Relaxed surfaces of La4Pt6O19 (P-3m1)

Miller indices refer to the conventional cell with roughly a = 7.3 Å, c = 17.9 Å. A slab's termination, or an adsorbate's site, needn't be the most stable one. Unless it was free, the lattice is the bulk crystal's, which may come from another functional.

A (0001) slab (8 La, 38 O and 12 Pt atoms, net moment 4 μB), relaxed in r2SCAN with the first 27 atoms held:
58
Lattice="7.3658 0 0 -3.6829 6.3789 0 0 0 31.9318" pbc="T T F"
O 2.119 1.223 12.58
O 5.247 1.223 12.58
O 3.683 3.933 12.58
O 0 4.253 12.656
Pt 3.683 2.126 13.508
La 0 2.154 13.517
La -1.817 5.302 13.517
La 1.817 5.302 13.517
O 3.683 0.351 14.437
O 2.146 3.014 14.437
O 5.22 3.014 14.437
O 0 2.553 15.859
O -1.472 5.102 15.859
O 1.472 5.102 15.859
Pt 3.683 0 16.407
Pt -1.841 3.189 16.407
Pt 1.841 3.189 16.407
O 2.211 1.277 16.955
O 5.155 1.277 16.955
O 3.683 3.826 16.955
O -1.537 3.365 18.378
O 1.537 3.365 18.378
O 0 6.028 18.378
La 1.865 1.077 19.298
La 5.5 1.077 19.298
La 3.683 4.225 19.298
Pt 0 4.253 19.307
Pt 0 0 8.415
O 1.564 0.903 8.615
O 5.802 0.903 8.615
O 3.683 4.573 8.615
O 3.683 0.304 10.248
O 2.105 3.037 10.248
O 5.261 3.037 10.248
La 0 4.253 10.192
Pt 1.878 1.085 10.579
Pt 5.487 1.085 10.579
Pt 3.683 4.21 10.579
O 0 1.795 11.018
O -2.128 5.481 11.018
O 2.128 5.481 11.018
O 3.683 2.126 20.179
O 0 2.452 20.249
O -1.56 5.153 20.249
O 1.56 5.153 20.249
O 1.518 0.876 21.794
O 5.848 0.876 21.794
O 3.683 4.626 21.794
Pt 0 2.128 22.286
Pt -1.84 5.315 22.286
Pt 1.84 5.315 22.286
O -1.585 3.338 22.542
O 1.585 3.338 22.542
O 0 6.083 22.542
La 3.683 2.126 22.686
O 0 1.599 24.058
O -2.298 5.58 24.058
O 2.298 5.58 24.058

A (0001) slab (16 La, 76 O and 24 Pt atoms, net moment 8 μB), relaxed in r2SCAN:
116
Lattice="7.3658 0 0 0 12.7579 0 0 0 32.8147" pbc="T T F"
Pt 0 -0.001 8.395
O 1.561 0.908 8.592
O 5.805 0.908 8.592
O 0 10.95 8.594
O 3.683 4.926 8.796
O 2.28 7.089 8.79
O 5.086 7.089 8.79
O 3.683 0.303 10.227
O 2.112 3.067 10.222
O 5.253 3.067 10.222
La 0 4.249 10.187
O 1.589 9.391 10.231
O 5.777 9.391 10.231
La 3.683 10.621 10.182
O 0 6.665 10.34
Pt 3.683 4.281 10.537
Pt 1.881 1.096 10.552
Pt 5.485 1.096 10.552
Pt 1.842 7.425 10.555
Pt 5.524 7.425 10.555
Pt 0 10.575 10.553
O 0 1.813 10.996
O 3.683 8.123 11.032
O 1.548 11.864 10.994
O 5.818 11.864 10.994
O 2.165 5.499 11.084
O 5.201 5.499 11.084
O 2.121 1.228 12.552
O 5.245 1.228 12.552
O 3.683 3.91 12.56
O 1.561 7.619 12.575
O 5.805 7.619 12.575
O 0 10.307 12.556
O 0 4.254 12.687
O 3.683 10.618 12.667
La 0 2.142 13.518
Pt 3.683 2.124 13.495
Pt 0 8.511 13.506
La 1.858 11.684 13.513
La 5.508 11.684 13.513
La 1.829 5.306 13.551
La 5.537 5.306 13.551
La 3.683 8.515 13.553
O 3.683 0.342 14.422
O 2.147 3.006 14.434
O 5.219 3.006 14.434
O 0 6.737 14.445
O 1.538 9.403 14.435
O 5.828 9.403 14.435
O 0 2.563 15.851
O 1.482 5.111 15.882
O 5.884 5.111 15.882
O 3.683 8.917 15.877
O 2.21 11.479 15.852
O 5.155 11.479 15.852
Pt 1.841 3.189 16.407
Pt 5.524 3.189 16.407
Pt 0 6.385 16.419
Pt 1.841 9.568 16.407
Pt 5.524 9.568 16.407
Pt 3.683 12.752 16.395
O 2.201 1.268 16.933
O 5.165 1.268 16.933
O 0 10.22 16.938
O 3.683 3.816 16.964
O 1.472 7.658 16.963
O 5.893 7.658 16.963
O 1.536 3.373 18.38
O 5.83 3.373 18.38
O 0 6.037 18.393
O 2.145 9.734 18.38
O 5.221 9.734 18.38
O 3.683 12.4 18.37
La 1.854 1.073 19.264
La 5.512 1.073 19.264
La 3.683 4.237 19.297
Pt 0 4.255 19.32
La 1.825 7.453 19.301
La 5.541 7.453 19.301
La 0 10.622 19.262
Pt 3.683 10.626 19.308
O 3.683 2.125 20.127
O 0 8.519 20.148
O 2.122 11.518 20.24
O 5.244 11.518 20.24
O 0 2.469 20.255
O 1.562 5.151 20.262
O 5.804 5.151 20.262
O 3.683 8.83 20.259
O 1.518 0.88 21.731
O 5.848 0.88 21.731
O 3.683 4.566 21.819
O 2.135 7.273 21.82
O 5.231 7.273 21.82
O 0 11.014 21.783
Pt 0 2.097 22.278
Pt 1.802 5.282 22.263
Pt 5.564 5.282 22.263
Pt 3.683 8.562 22.261
Pt 1.841 11.712 22.259
Pt 5.525 11.712 22.259
O 3.683 12.471 22.475
La 3.683 2.13 22.628
O 1.57 3.312 22.593
O 5.795 3.312 22.593
O 0 6.076 22.587
La 0 8.516 22.633
O 2.094 9.745 22.584
O 5.272 9.745 22.584
O 0 1.453 24.018
O 1.403 12.047 24.024
O 5.963 12.047 24.024
O 2.122 5.471 24.223
O 5.244 5.471 24.223
O 3.683 8.187 24.221
Pt 3.683 6.38 24.419
